Relaxed structures from a DFT study of Pt on Al's site at the intrinsic stacking fault on (111) in Al (Fm-3m)

They can include metastable forms, forms that only their symmetry keeps from distorting, and reference structures, such as a clean host or a free molecule. Many lattices were held, and may come from another functional. Learned potentials proposed many of the starting structures, and made any amorphous part.

A periodic cell with the fault and a point defect at one site (131 Al and 1 Pt atoms), relaxed in r2SCAN:
132
Lattice="8.4618 -4.8854 0 0 9.7708 0 0 0 25.3872" pbc="T T T"
Al 5.642 -3.256 2.286
Al 8.46 -3.256 2.287
Al 4.233 -0.816 2.287
Al 7.051 -0.815 2.286
Al 2.823 1.63 2.287
Al 5.641 1.629 2.286
Al 1.41 4.074 2.287
Al 4.231 4.07 2.286
Al 7.049 4.07 2.287
Al 0.001 6.514 2.286
Al 2.82 6.514 2.286
Al 1.41 8.954 2.287
Al 2.823 -1.629 4.595
Al 5.639 -1.627 4.592
Al 1.41 0.814 4.611
Al 4.233 0.812 4.595
Al 7.051 0.814 4.588
Al 0.001 3.259 4.595
Al 2.82 3.259 4.595
Al 5.643 3.258 4.592
Al 8.459 3.257 4.595
Al 1.41 5.698 4.592
Al 4.231 5.7 4.588
Al 7.05 5.697 4.595
Al 7.05 -2.442 6.895
Al 2.822 -0.001 6.926
Al 5.645 0.001 6.903
Al 8.459 0.002 6.903
Al 1.41 2.444 6.926
Al 4.233 2.444 6.895
Al 7.051 2.439 6.903
Al 2.823 4.888 6.903
Al 5.638 4.886 6.903
Al 8.46 4.885 6.926
Al 1.41 7.326 6.895
Al 4.232 7.325 6.903
Al 5.663 -3.27 9.214
Al 1.41 -0.805 9.222
Al 4.264 -0.833 9.192
Al 7.073 -0.827 9.214
Al 0.008 1.624 9.222
Al 2.812 1.624 9.222
Al 5.619 1.616 9.214
Al 1.41 4.109 9.192
Al 4.209 4.059 9.214
Al 7.018 4.052 9.192
Al 0 6.539 9.214
Al 2.821 6.539 9.214
Pt 1.41 0.814 11.374
Al 7.088 -4.088 11.507
Al 2.817 -1.588 11.507
Al 5.646 -1.631 11.509
Al 4.194 0.797 11.507
Al 7.051 0.814 11.513
Al 0.033 3.234 11.507
Al 2.787 3.234 11.507
Al 5.637 3.254 11.509
Al 1.41 5.705 11.509
Al 4.231 5.7 11.513
Al 0.004 8.183 11.507
Al 5.655 -3.265 13.814
Al 1.41 -0.79 13.793
Al 4.244 -0.822 13.835
Al 7.065 -0.822 13.814
Al 0.021 1.616 13.793
Al 2.8 1.616 13.793
Al 5.627 1.62 13.814
Al 1.41 4.087 13.835
Al 4.217 4.063 13.814
Al 7.038 4.063 13.835
Al 0 6.53 13.814
Al 2.821 6.53 13.814
Al 7.052 -4.07 16.14
Al 5.645 -1.631 16.133
Al 8.461 -1.629 16.14
Al 1.41 0.814 16.108
Al 4.231 0.816 16.14
Al 7.051 0.814 16.129
Al 2.822 3.256 16.14
Al 5.637 3.254 16.133
Al 1.41 5.705 16.133
Al 4.231 5.7 16.129
Al 0.001 8.142 16.14
Al 2.819 8.142 16.14
Al 4.231 -2.443 18.436
Al 7.048 -2.441 18.442
Al -0.001 0 18.44
Al 2.821 0 18.44
Al 5.641 0 18.436
Al 1.41 2.443 18.44
Al 4.234 2.444 18.442
Al 7.051 2.443 18.436
Al 0 4.886 18.436
Al 2.821 4.886 18.436
Al 5.641 4.885 18.436
Al 1.41 7.325 18.442
Al 5.64 -3.256 20.75
Al 4.232 -0.815 20.747
Al 7.05 -0.813 20.75
Al 5.643 1.629 20.75
Al 1.41 4.072 20.747
Al 4.232 4.072 20.75
Al 7.05 4.071 20.747
Al 0 6.512 20.75
Al 2.821 6.512 20.75
Al 8.458 -3.254 20.752
Al 2.825 1.631 20.752
Al 1.41 8.952 20.752
Al 5.64 -1.628 23.056
Al 8.461 -1.625 23.055
Al 1.41 0.814 23.058
Al 4.234 0.814 23.055
Al 7.051 0.814 23.057
Al 2.822 3.26 23.055
Al 5.643 3.258 23.056
Al 8.46 3.254 23.055
Al 1.41 5.698 23.056
Al 4.231 5.7 23.057
Al 7.048 5.699 23.055
Al 2.823 8.14 23.055
Al 4.231 -2.441 25.367
Al 7.053 -2.443 25.364
Al 2.824 -0.002 25.363
Al 5.64 -0.001 25.367
Al 1.41 2.446 25.363
Al 4.23 2.442 25.364
Al 7.051 2.444 25.367
Al 0.001 4.885 25.367
Al 2.819 4.885 25.367
Al 5.642 4.885 25.367
Al 8.459 4.884 25.363
Al 1.41 7.33 25.364

A periodic cell with the fault and a point defect at one site (131 Al and 1 Pt atoms), relaxed in r2SCAN:
132
Lattice="8.4618 -4.8854 0 0 9.7708 0 0 0 25.3872" pbc="T T T"
Al 5.641 -3.257 2.282
Al 8.46 -3.259 2.29
Al 4.233 -0.814 2.29
Al 7.051 -0.814 2.286
Al 2.821 1.628 2.305
Al 5.643 1.626 2.29
Al 1.411 4.073 2.29
Al 4.23 4.073 2.29
Al 7.052 4.072 2.286
Al 0 6.514 2.282
Al 2.821 6.513 2.286
Al 1.408 8.956 2.29
Al 2.821 -1.628 4.586
Al 5.643 -1.631 4.595
Al 1.41 0.814 4.619
Al 4.231 0.814 4.619
Al 7.054 0.814 4.595
Al 0 3.257 4.586
Al 2.821 3.257 4.619
Al 5.641 3.257 4.586
Al 8.46 3.254 4.595
Al 1.409 5.702 4.595
Al 4.232 5.702 4.595
Al 7.049 5.7 4.595
Al 7.074 -2.454 6.91
Al 4.23 -2.418 6.91
Al 2.821 0.014 6.915
Al 5.67 -0.017 6.897
Al 1.422 2.436 6.915
Al 4.219 2.436 6.915
Al 7.029 2.431 6.91
Al 0.021 4.872 6.91
Al 2.821 4.919 6.897
Al 5.62 4.872 6.91
Al 8.433 4.869 6.897
Al 1.411 7.353 6.91
Pt 2.821 1.628 9.091
Al 5.641 -3.257 9.197
Al 1.427 -0.78 9.195
Al 4.214 -0.78 9.195
Al 7.056 -0.817 9.194
Al 0.038 1.626 9.195
Al 5.603 1.626 9.195
Al 1.432 4.04 9.195
Al 4.21 4.04 9.195
Al 7.047 4.068 9.194
Al 0 6.514 9.197
Al 2.821 6.52 9.194
Al 7.067 -4.062 11.49
Al 5.625 -1.62 11.49
Al 8.444 -1.618 11.509
Al 1.431 0.826 11.476
Al 4.21 0.826 11.476
Al 7.036 0.824 11.49
Al 2.821 3.233 11.476
Al 5.659 3.267 11.509
Al 1.41 5.681 11.49
Al 4.231 5.681 11.49
Al 2.821 8.122 11.509
Al 0.016 8.151 11.49
Al 5.641 -3.257 13.818
Al 1.412 -0.815 13.829
Al 4.229 -0.815 13.829
Al 7.048 -0.812 13.821
Al 0 1.63 13.829
Al 2.821 1.628 13.796
Al 5.641 1.63 13.829
Al 1.409 4.07 13.829
Al 4.233 4.07 13.829
Al 7.055 4.073 13.821
Al 0 6.514 13.818
Al 2.821 6.509 13.821
Al 7.052 -4.071 16.137
Al 5.641 -1.629 16.137
Al 8.458 -1.626 16.143
Al 1.41 0.814 16.141
Al 4.232 0.814 16.141
Al 7.051 0.815 16.137
Al 2.821 3.258 16.141
Al 5.645 3.259 16.143
Al 1.41 5.699 16.137
Al 4.231 5.699 16.137
Al 0.001 8.142 16.137
Al 2.821 8.138 16.143
Al 7.05 -2.442 18.44
Al -0.001 0 18.438
Al 2.821 -0.005 18.443
Al 5.642 0 18.438
Al 8.461 0.001 18.44
Al 1.406 2.445 18.443
Al 4.235 2.445 18.443
Al 7.053 2.443 18.44
Al 2.821 4.886 18.438
Al 5.642 4.886 18.44
Al 1.41 7.327 18.44
Al 4.231 7.327 18.44
Al 8.459 -3.257 20.75
Al 4.233 -0.817 20.75
Al 5.644 1.628 20.75
Al 1.409 4.074 20.75
Al 4.232 4.074 20.75
Al 1.409 8.954 20.75
Al 5.641 -3.257 20.753
Al 7.05 -0.813 20.752
Al 2.821 1.628 20.755
Al 7.053 4.072 20.752
Al 0 6.514 20.753
Al 2.821 6.512 20.752
Al 7.053 -4.072 23.061
Al 2.821 -1.627 23.057
Al 5.641 -1.627 23.061
Al 1.407 0.812 23.056
Al 4.234 0.812 23.056
Al 7.05 0.814 23.061
Al 0.001 3.256 23.057
Al 2.821 3.261 23.056
Al 5.64 3.256 23.057
Al 1.411 5.699 23.061
Al 4.23 5.699 23.061
Al 0 8.144 23.061
Al 4.23 -2.443 25.368
Al 7.052 -2.442 25.368
Al 2.821 -0.002 25.368
Al 5.643 -0.001 25.369
Al 1.409 2.444 25.368
Al 4.233 2.444 25.368
Al 7.051 2.444 25.368
Al -0.001 4.884 25.368
Al 2.821 4.888 25.369
Al 5.642 4.884 25.368
Al 8.459 4.884 25.369
Al 1.412 7.328 25.368

A periodic cell with the fault and a point defect at one site (131 Al and 1 Pt atoms), relaxed in r2SCAN:
132
Lattice="8.4618 -4.8854 0 0 9.7708 0 0 0 25.3872" pbc="T T T"
Al 0 0 0.002
Al 5.642 -3.257 2.285
Al 1.411 -0.814 2.318
Al 4.233 -0.814 2.29
Al 7.05 -0.812 2.29
Al 0 1.629 2.318
Al 2.82 1.628 2.285
Al 5.64 1.626 2.29
Al 1.412 4.073 2.29
Al 4.228 4.072 2.29
Al 7.051 4.071 2.318
Al 0 6.514 2.285
Al 2.822 6.511 2.29
Al 7.065 -4.079 4.616
Al 2.85 -1.645 4.588
Al 5.663 -1.642 4.602
Al 1.396 0.806 4.616
Al 4.208 0.802 4.602
Al 7.052 0.84 4.602
Al 2.799 3.244 4.602
Al 5.612 3.24 4.588
Al 0 3.291 4.588
Al 1.41 5.725 4.602
Al 4.253 5.687 4.602
Al 0 8.158 4.616
Pt 0 0 6.833
Al 7.071 -2.475 6.893
Al 4.231 -2.443 6.895
Al 2.783 -0.001 6.893
Al 5.641 0 6.895
Al 1.391 2.411 6.893
Al 4.23 2.442 6.895
Al 7.07 2.475 6.893
Al 0 4.886 6.895
Al 2.821 4.885 6.895
Al 5.678 4.885 6.893
Al 1.392 7.361 6.893
Al 5.62 -3.245 9.19
Al 1.392 -0.804 9.153
Al 4.21 -0.804 9.178
Al 7.053 -0.837 9.178
Al 0 1.608 9.153
Al 2.842 1.641 9.19
Al 5.66 1.642 9.178
Al 1.408 4.048 9.178
Al 4.252 4.081 9.178
Al 7.069 4.082 9.153
Al 0 6.489 9.19
Al 2.802 6.527 9.178
Al 7.051 -4.071 11.475
Al 2.819 -1.628 11.499
Al 5.644 -1.626 11.496
Al 1.411 0.815 11.475
Al 4.232 0.811 11.496
Al 7.048 0.815 11.496
Al 0 3.256 11.499
Al 2.818 3.259 11.496
Al 5.642 3.258 11.499
Al 1.414 5.7 11.496
Al 4.23 5.696 11.496
Al 0 8.141 11.475
Al 5.64 -3.256 13.825
Al 1.412 -0.815 13.823
Al 4.23 -0.814 13.826
Al 7.051 -0.815 13.826
Al 0 1.63 13.823
Al 2.822 1.629 13.825
Al 5.642 1.629 13.826
Al 1.41 4.07 13.826
Al 4.231 4.072 13.826
Al 7.05 4.07 13.823
Al 0 6.513 13.825
Al 2.82 6.514 13.826
Al 7.048 -4.069 16.142
Al 2.821 -1.629 16.138
Al 5.64 -1.629 16.14
Al 1.414 0.816 16.142
Al 4.232 0.815 16.14
Al 7.052 0.813 16.14
Al 0 3.257 16.138
Al 2.822 3.257 16.14
Al 5.641 3.257 16.138
Al 1.41 5.699 16.14
Al 4.23 5.701 16.14
Al 0 8.138 16.142
Al 4.23 -2.442 18.444
Al 7.05 -2.44 18.441
Al 0 0 18.446
Al 2.824 0 18.441
Al 5.641 0 18.444
Al 1.412 2.446 18.441
Al 4.232 2.443 18.444
Al 7.05 2.44 18.441
Al 0 4.884 18.444
Al 2.821 4.885 18.444
Al 5.638 4.885 18.441
Al 1.412 7.325 18.441
Al 5.643 -3.258 20.753
Al 1.413 -0.816 20.753
Al 4.23 -0.815 20.757
Al 7.053 -0.815 20.757
Al 0 1.632 20.753
Al 2.819 1.628 20.753
Al 5.641 1.63 20.757
Al 1.409 4.07 20.757
Al 4.232 4.071 20.757
Al 7.048 4.069 20.753
Al 0 6.516 20.753
Al 2.82 6.515 20.757
Al 7.05 -4.07 23.064
Al 2.823 -1.63 23.064
Al 5.641 -1.63 23.063
Al 1.412 0.815 23.064
Al 4.23 0.815 23.063
Al 7.053 0.815 23.063
Al 0 3.26 23.064
Al 2.821 3.255 23.063
Al 5.639 3.255 23.064
Al 1.409 5.7 23.063
Al 4.232 5.701 23.063
Al 0 8.14 23.064
Al 4.23 -2.442 25.37
Al 7.053 -2.441 25.374
Al 2.822 -0.002 25.374
Al 5.641 0 25.365
Al 1.409 2.445 25.374
Al 4.232 2.443 25.37
Al 7.049 2.443 25.374
Al 0 4.884 25.37
Al 2.821 4.885 25.365
Al 5.64 4.883 25.374
Al 1.413 7.328 25.374

A periodic cell with the fault and a point defect at one site (131 Al and 1 Pt atoms), relaxed in r2SCAN:
132
Lattice="8.4618 -4.8854 0 0 9.7708 0 0 0 25.3872" pbc="T T T"
Al 2.821 0.02 0.012
Al 1.427 2.433 0.012
Al 4.214 2.433 0.012
Al 5.641 -3.257 2.281
Al 1.428 -0.784 2.281
Al 4.213 -0.784 2.281
Al 7.052 -0.814 2.281
Al 0.035 1.628 2.281
Pt 2.821 1.628 2.286
Al 5.606 1.628 2.281
Al 1.428 4.041 2.281
Al 4.213 4.041 2.281
Al 7.051 4.071 2.281
Al 0 6.514 2.281
Al 2.821 6.514 2.281
Al 7.072 -4.061 4.569
Al 5.622 -1.615 4.569
Al 8.438 -1.615 4.582
Al 1.426 0.823 4.55
Al 4.216 0.823 4.55
Al 7.031 0.824 4.569
Al 2.821 3.239 4.55
Al 5.665 3.27 4.582
Al 1.412 5.677 4.569
Al 4.229 5.677 4.569
Al 2.821 8.115 4.582
Al 0.019 8.155 4.569
Al 7.049 -2.442 6.884
Al 0.001 0.001 6.888
Al 2.821 0 6.859
Al 5.64 0.001 6.888
Al 8.461 0.002 6.884
Al 1.411 2.442 6.859
Al 4.23 2.442 6.859
Al 7.054 2.443 6.884
Al 2.821 4.884 6.888
Al 5.642 4.887 6.884
Al 1.409 7.326 6.884
Al 4.232 7.326 6.884
Al 5.641 -3.257 9.189
Al 8.46 -3.255 9.182
Al 4.23 -0.817 9.182
Al 7.052 -0.814 9.186
Al 2.821 1.628 9.172
Al 5.643 1.63 9.182
Al 1.408 4.072 9.182
Al 4.234 4.072 9.182
Al 7.051 4.071 9.186
Al 0 6.514 9.189
Al 2.821 6.514 9.186
Al 1.411 8.954 9.182
Al 5.642 -1.627 11.5
Al 8.461 -1.628 11.5
Al 1.406 0.812 11.498
Al 4.235 0.812 11.498
Al 7.051 0.813 11.5
Al 2.821 3.262 11.498
Al 5.642 3.258 11.5
Al 8.461 3.258 11.5
Al 1.412 5.7 11.5
Al 4.229 5.7 11.5
Al 7.052 5.698 11.5
Al 2.821 8.141 11.5
Al 5.641 -3.257 13.831
Al 8.46 -3.257 13.828
Al 4.232 -0.816 13.828
Al 7.052 -0.815 13.83
Al 2.821 1.628 13.833
Al 5.643 1.629 13.828
Al 1.409 4.073 13.828
Al 4.232 4.073 13.828
Al 7.051 4.071 13.83
Al 0 6.514 13.831
Al 2.821 6.515 13.83
Al 1.409 8.955 13.828
Al 2.821 -1.627 16.145
Al 5.642 -1.627 16.148
Al 1.407 0.813 16.145
Al 4.234 0.813 16.145
Al 7.051 0.813 16.148
Al 0.001 3.256 16.145
Al 2.821 3.26 16.145
Al 5.64 3.256 16.145
Al 8.461 3.258 16.148
Al 1.412 5.7 16.148
Al 4.229 5.7 16.148
Al 7.052 5.698 16.148
Al 4.23 -2.442 18.451
Al 7.052 -2.442 18.451
Al 2.821 -0.003 18.451
Al 5.645 -0.002 18.452
Al 1.408 2.444 18.451
Al 4.234 2.444 18.451
Al 7.051 2.444 18.451
Al 0 4.884 18.451
Al 2.821 4.89 18.452
Al 5.641 4.884 18.451
Al 8.458 4.883 18.452
Al 1.411 7.329 18.451
Al 5.641 -3.257 20.755
Al 8.461 -3.26 20.764
Al 4.234 -0.813 20.764
Al 7.051 -0.814 20.76
Al 2.821 1.628 20.774
Al 5.642 1.625 20.764
Al 1.412 4.073 20.764
Al 4.229 4.073 20.764
Al 7.052 4.071 20.76
Al 0 6.514 20.755
Al 2.821 6.513 20.76
Al 1.407 8.957 20.764
Al 2.821 -1.626 23.063
Al 5.642 -1.63 23.067
Al 1.411 0.815 23.093
Al 4.23 0.815 23.093
Al 7.054 0.814 23.067
Al 0.002 3.256 23.063
Al 2.821 3.256 23.093
Al 5.639 3.256 23.063
Al 8.461 3.255 23.067
Al 1.409 5.702 23.067
Al 4.232 5.702 23.067
Al 7.049 5.7 23.067
Al 7.072 -2.453 25.378
Al 4.229 -2.42 25.378
Al 5.665 -0.014 25.366
Al 7.031 2.433 25.378
Al 0.019 4.873 25.378
Al 2.821 4.913 25.366
Al 5.622 4.873 25.378
Al 8.438 4.872 25.366
Al 1.412 7.351 25.378

A periodic cell with the fault and a point defect at one site (131 Al and 1 Pt atoms), relaxed in r2SCAN:
132
Lattice="8.4618 -4.8854 0 0 9.7708 0 0 0 25.3872" pbc="T T T"
Al 1.393 -0.804 2.246
Al 0 1.609 2.246
Al 7.069 4.081 2.246
Al 5.618 -3.244 2.278
Al 4.21 -0.805 2.265
Al 7.053 -0.837 2.265
Al 2.844 1.642 2.278
Al 5.66 1.641 2.265
Al 1.408 4.049 2.265
Al 4.251 4.081 2.265
Al 0 6.487 2.278
Al 2.802 6.527 2.265
Al 7.053 -4.072 4.55
Al 1.409 0.814 4.55
Al 0 8.144 4.55
Al 2.818 -1.627 4.579
Al 5.639 -1.627 4.575
Al 4.233 0.815 4.575
Al 7.051 0.812 4.575
Al 0 3.254 4.579
Al 2.822 3.259 4.575
Al 5.644 3.259 4.579
Al 1.411 5.697 4.575
Al 4.229 5.7 4.575
Al 4.231 -2.443 6.886
Al 7.049 -2.442 6.883
Al 0 0 6.872
Al 2.823 0.002 6.883
Al 5.641 0 6.891
Al 1.413 2.443 6.883
Al 4.231 2.443 6.886
Al 7.052 2.44 6.883
Al 0 4.886 6.886
Al 2.821 4.885 6.891
Al 5.639 4.888 6.883
Al 1.409 7.325 6.883
Al 5.638 -3.255 9.186
Al 1.414 -0.816 9.186
Al 4.231 -0.815 9.187
Al 7.053 -0.814 9.187
Al 0 1.633 9.186
Al 2.824 1.63 9.186
Al 5.64 1.629 9.187
Al 1.409 4.071 9.187
Al 4.231 4.07 9.187
Al 7.048 4.069 9.186
Al 0 6.51 9.186
Al 2.821 6.515 9.187
Al 7.049 -4.07 11.505
Al 2.821 -1.629 11.505
Al 5.64 -1.629 11.503
Al 1.413 0.816 11.505
Al 4.231 0.815 11.503
Al 7.052 0.814 11.503
Al 0 3.257 11.505
Al 2.822 3.256 11.503
Al 5.641 3.257 11.505
Al 1.409 5.699 11.503
Al 4.231 5.701 11.503
Al 0 8.139 11.505
Al 5.641 -3.257 13.833
Al 1.413 -0.816 13.833
Al 4.231 -0.815 13.835
Al 7.052 -0.814 13.835
Al 0 1.631 13.833
Al 2.821 1.629 13.833
Al 5.64 1.629 13.835
Al 1.409 4.072 13.835
Al 4.231 4.07 13.835
Al 7.049 4.07 13.833
Al 0 6.514 13.833
Al 2.822 6.514 13.835
Al 7.048 -4.069 16.152
Al 2.824 -1.63 16.152
Al 5.64 -1.629 16.151
Al 1.414 0.816 16.152
Al 4.231 0.815 16.151
Al 7.053 0.814 16.151
Al 0 3.261 16.152
Al 2.821 3.256 16.151
Al 5.638 3.255 16.152
Al 1.409 5.699 16.151
Al 4.231 5.701 16.151
Al 0 8.138 16.152
Al 5.641 0 18.447
Al 2.821 4.885 18.447
Al 4.231 -2.443 18.452
Al 7.052 -2.44 18.455
Al 0 0 18.466
Al 2.823 -0.002 18.455
Al 1.409 2.445 18.455
Al 4.231 2.443 18.452
Al 7.049 2.442 18.455
Al 0 4.885 18.452
Al 5.639 4.883 18.455
Al 1.413 7.328 18.455
Al 5.644 -3.259 20.759
Al 1.409 -0.814 20.788
Al 4.233 -0.815 20.763
Al 7.051 -0.812 20.763
Al 0 1.627 20.788
Al 2.818 1.627 20.759
Al 5.639 1.627 20.763
Al 1.411 4.074 20.763
Al 4.229 4.07 20.763
Al 7.053 4.072 20.788
Al 0 6.517 20.759
Al 2.822 6.512 20.763
Al 7.069 -4.081 23.092
Al 2.844 -1.642 23.06
Al 5.66 -1.641 23.072
Al 1.393 0.804 23.092
Al 4.21 0.805 23.072
Al 7.053 0.837 23.072
Al 2.802 3.244 23.072
Al 5.618 3.244 23.06
Al 0 3.284 23.06
Al 1.408 5.722 23.072
Al 4.251 5.69 23.072
Al 0 8.162 23.092
Al 7.07 -2.474 25.363
Al 4.231 -2.443 25.363
Pt 0 0 25.363
Al 2.785 0 25.363
Al 5.641 0 25.363
Al 1.392 2.411 25.363
Al 4.231 2.443 25.363
Al 7.07 2.474 25.363
Al 0 4.885 25.363
Al 2.821 4.885 25.363
Al 5.677 4.885 25.363
Al 1.392 7.359 25.363
